Relaxed structures: Fm-3m SrF2(111) on Cmc21 K2S3(110)

6 cells of SrF2(111) on 2 of K2S3(110), with [1-21] along [001]; the film is strained by +3.9% and +0.1% in the plane and −1.6% along its normal. The learned potential PET-MAD placed the film on the substrate, for up to three pairs of terminations. DFT then relaxed up to 6 Å on each side of the interface, with the rest of the substrate held and the rest of the film rigid, and the same atoms of each slab alone.

The interface (72 F, 32 K, 48 S and 36 Sr atoms), relaxed in r2SCAN+rVV10:
188
Lattice="0 7.3464 0 -12.2609 0 0 0 0 56" pbc="T T F"
S -9.941 0.836 6.755
S -3.811 0.836 6.755
K -6.895 0.17 6.854
K -0.764 0.17 6.854
S -10.984 2.196 7.922
S -4.854 2.196 7.922
K -10.265 5.571 8.604
K -4.135 5.571 8.604
S -7.181 4.868 8.734
S -1.051 4.868 8.734
S -11.631 1.19 9.638
S -5.5 1.19 9.638
K -8.547 2.012 9.758
K -2.416 2.012 9.758
S -7.74 6.028 10.382
S -1.61 6.028 10.382
S -9.099 4.857 11.465
S -2.969 4.857 11.465
K -12.166 3.683 11.693
K -6.035 3.683 11.693
K -10.991 0.01 12.551
K -4.861 0.01 12.551
S -7.895 1.186 12.766
S -1.765 1.186 12.766
S -9.245 2.363 13.838
S -3.114 2.363 13.838
K -8.44 5.715 14.431
K -2.31 5.715 14.431
S -11.478 4.859 14.643
S -5.348 4.859 14.643
S -9.868 1.186 15.445
S -3.738 1.186 15.445
K -6.776 2.042 15.657
K -0.646 2.042 15.657
S -12.102 6.037 16.249
S -5.972 6.037 16.249
S -7.321 4.859 17.321
S -1.191 4.859 17.321
K -10.355 3.683 17.536
K -4.225 3.683 17.536
K -9.174 0.01 18.406
K -3.044 0.01 18.406
S -12.208 1.186 18.621
S -6.078 1.186 18.621
S -7.427 2.363 19.693
S -1.297 2.363 19.693
K -6.623 5.715 20.286
K -0.492 5.715 20.286
S -9.661 4.859 20.498
S -3.531 4.859 20.498
S -8.051 1.186 21.3
S -1.921 1.186 21.3
K -11.089 2.042 21.512
K -4.959 2.042 21.512
S -10.285 6.037 22.104
S -4.154 6.037 22.104
S -11.634 4.859 23.176
S -5.504 4.859 23.176
K -8.538 3.683 23.391
K -2.408 3.683 23.391
K -7.36 0.007 24.238
K -1.194 0.021 24.25
S -10.405 1.174 24.497
S -4.243 1.189 24.481
S -5.635 2.324 25.561
S -11.755 2.368 25.576
K -4.822 5.707 26.144
S -1.726 4.85 26.246
K -10.97 5.688 26.228
S -7.938 4.883 26.325
S -6.223 1.085 27.147
S -0.101 1.18 27.194
K -9.29 1.842 27.378
K -3.124 1.951 27.374
S -2.318 6.012 27.871
S -8.499 5.855 28.096
K -6.46 3.683 28.824
S -3.519 4.759 29.016
K -0.47 3.824 29.19
S -9.62 4.454 29.168
F -11.02 2.824 31.208
F -6.737 2.918 31.225
F -2.622 2.716 31.28
F -0.636 6.471 31.275
F -8.788 6.706 31.45
F -4.807 6.625 31.505
Sr -2.735 5.319 32.034
Sr -10.813 5.369 32.038
Sr -8.853 1.73 32.09
Sr -4.718 1.652 32.14
Sr -6.814 5.428 32.137
Sr -0.663 1.555 32.154
F -10.873 0.437 32.908
F -2.682 0.375 32.926
F -6.808 0.542 32.937
F -8.829 4.104 32.886
F -4.754 4.077 32.876
F -0.654 4.07 32.852
F -8.852 1.712 34.548
F -2.706 5.339 34.536
F -10.869 5.359 34.523
F -4.728 1.689 34.572
F -0.658 1.672 34.576
F -6.794 5.379 34.553
Sr -0.659 4.126 35.327
Sr -10.871 0.447 35.364
Sr -2.703 0.433 35.371
Sr -6.794 0.474 35.369
Sr -8.842 4.131 35.363
Sr -4.737 4.13 35.353
F -10.876 2.893 36.15
F -6.789 2.893 36.15
F -2.702 2.893 36.15
F -8.833 6.567 36.15
F -4.746 6.567 36.15
F -0.659 6.567 36.15
F -10.877 0.465 37.831
F -6.789 0.465 37.831
F -2.703 0.465 37.831
F -8.833 4.138 37.831
F -4.746 4.138 37.831
F -0.659 4.138 37.831
Sr -10.876 2.904 38.63
Sr -6.789 2.904 38.63
Sr -2.702 2.904 38.63
Sr -8.833 6.577 38.63
Sr -4.746 6.577 38.63
Sr -0.659 6.577 38.63
F -8.833 1.669 39.429
F -4.746 1.669 39.429
F -0.659 1.669 39.429
F -10.876 5.342 39.429
F -6.789 5.342 39.429
F -2.702 5.342 39.429
F -10.877 2.914 41.11
F -6.789 2.914 41.11
F -2.703 2.914 41.11
F -8.833 6.587 41.11
F -4.746 6.587 41.11
F -0.659 6.587 41.11
Sr -8.833 1.679 41.909
Sr -4.746 1.679 41.909
Sr -0.659 1.679 41.909
Sr -10.876 5.353 41.909
Sr -6.789 5.353 41.909
Sr -2.702 5.353 41.909
F -10.876 0.445 42.708
F -6.789 0.445 42.708
F -2.702 0.445 42.708
F -8.833 4.118 42.708
F -4.746 4.118 42.708
F -0.659 4.118 42.708
F -8.833 1.69 44.389
F -4.746 1.69 44.389
F -0.659 1.69 44.389
F -10.877 5.363 44.389
F -6.789 5.363 44.389
F -2.703 5.363 44.389
Sr -10.88 0.456 45.191
Sr -6.793 0.456 45.191
Sr -2.706 0.456 45.191
Sr -8.837 4.13 45.191
Sr -4.75 4.13 45.191
Sr -0.663 4.13 45.191
F -10.875 2.896 45.997
F -6.788 2.896 45.997
F -2.701 2.896 45.997
F -8.832 6.569 45.997
F -4.745 6.569 45.997
F -0.658 6.569 45.997
F -10.873 0.479 47.649
F -6.787 0.479 47.649
F -2.699 0.479 47.649
F -8.83 4.152 47.649
F -4.743 4.152 47.649
F -0.656 4.152 47.649
Sr -10.876 2.916 48.451
Sr -6.789 2.916 48.451
Sr -2.702 2.916 48.451
Sr -8.833 6.589 48.451
Sr -4.746 6.589 48.451
Sr -0.659 6.589 48.451
F -8.83 1.703 49.223
F -4.743 1.703 49.223
F -0.656 1.703 49.223
F -10.873 5.376 49.223
F -6.787 5.376 49.223
F -2.699 5.376 49.223

The strained slab of Fm-3m SrF2(111) alone (72 F and 36 Sr atoms), relaxed in r2SCAN+rVV10:
108
Lattice="0 7.3464 0 -12.2609 0 0 0 0 32" pbc="T T F"
F -10.879 2.87 7.049
F -6.793 2.869 7.044
F -2.706 2.871 7.046
F -8.835 6.542 7.046
F -4.748 6.543 7.047
F -0.663 6.543 7.047
Sr -8.838 1.654 7.821
Sr -4.752 1.655 7.819
Sr -0.665 1.656 7.82
Sr -10.882 5.33 7.82
Sr -6.795 5.326 7.819
Sr -2.707 5.329 7.819
F -10.879 0.415 8.623
F -6.793 0.42 8.624
F -2.706 0.419 8.623
F -8.836 4.092 8.623
F -4.752 4.091 8.623
F -0.664 4.093 8.625
F -8.839 1.675 10.274
F -4.751 1.676 10.273
F -0.664 1.676 10.273
F -10.882 5.349 10.274
F -6.795 5.35 10.273
F -2.709 5.35 10.272
Sr -10.885 0.442 11.081
Sr -6.797 0.443 11.082
Sr -2.711 0.444 11.081
Sr -8.84 4.116 11.082
Sr -4.754 4.116 11.081
Sr -0.666 4.116 11.081
F -10.882 2.883 11.883
F -6.795 2.883 11.883
F -2.708 2.883 11.883
F -8.839 6.556 11.883
F -4.752 6.556 11.883
F -0.665 6.556 11.883
F -10.883 0.455 13.564
F -6.795 0.455 13.564
F -2.709 0.455 13.564
F -8.839 4.128 13.564
F -4.752 4.128 13.564
F -0.665 4.128 13.564
Sr -10.882 2.893 14.363
Sr -6.795 2.893 14.363
Sr -2.708 2.893 14.363
Sr -8.839 6.566 14.363
Sr -4.752 6.566 14.363
Sr -0.665 6.566 14.363
F -8.839 1.659 15.162
F -4.752 1.659 15.162
F -0.665 1.659 15.162
F -10.882 5.332 15.162
F -6.795 5.332 15.162
F -2.708 5.332 15.162
F -10.883 2.903 16.843
F -6.795 2.903 16.843
F -2.709 2.903 16.843
F -8.839 6.576 16.843
F -4.752 6.576 16.843
F -0.665 6.576 16.843
Sr -8.839 1.669 17.642
Sr -4.752 1.669 17.642
Sr -0.665 1.669 17.642
Sr -10.882 5.342 17.642
Sr -6.795 5.342 17.642
Sr -2.708 5.342 17.642
F -10.882 0.434 18.441
F -6.795 0.434 18.441
F -2.708 0.434 18.441
F -8.839 4.107 18.441
F -4.752 4.107 18.441
F -0.665 4.107 18.441
F -8.839 1.679 20.122
F -4.752 1.679 20.122
F -0.665 1.679 20.122
F -10.883 5.352 20.122
F -6.795 5.352 20.122
F -2.709 5.352 20.122
Sr -10.886 0.446 20.924
Sr -6.799 0.446 20.924
Sr -2.712 0.446 20.924
Sr -8.843 4.119 20.924
Sr -4.756 4.119 20.924
Sr -0.669 4.119 20.924
F -10.881 2.886 21.73
F -6.794 2.886 21.73
F -2.707 2.886 21.73
F -8.838 6.559 21.73
F -4.751 6.559 21.73
F -0.664 6.559 21.73
F -10.88 0.469 23.381
F -6.793 0.469 23.381
F -2.705 0.469 23.381
F -8.836 4.142 23.381
F -4.749 4.142 23.381
F -0.662 4.142 23.381
Sr -10.882 2.905 24.184
Sr -6.795 2.905 24.184
Sr -2.708 2.905 24.184
Sr -8.839 6.579 24.184
Sr -4.752 6.579 24.184
Sr -0.665 6.579 24.184
F -8.836 1.692 24.956
F -4.749 1.692 24.956
F -0.662 1.692 24.956
F -10.88 5.365 24.956
F -6.793 5.365 24.956
F -2.705 5.365 24.956
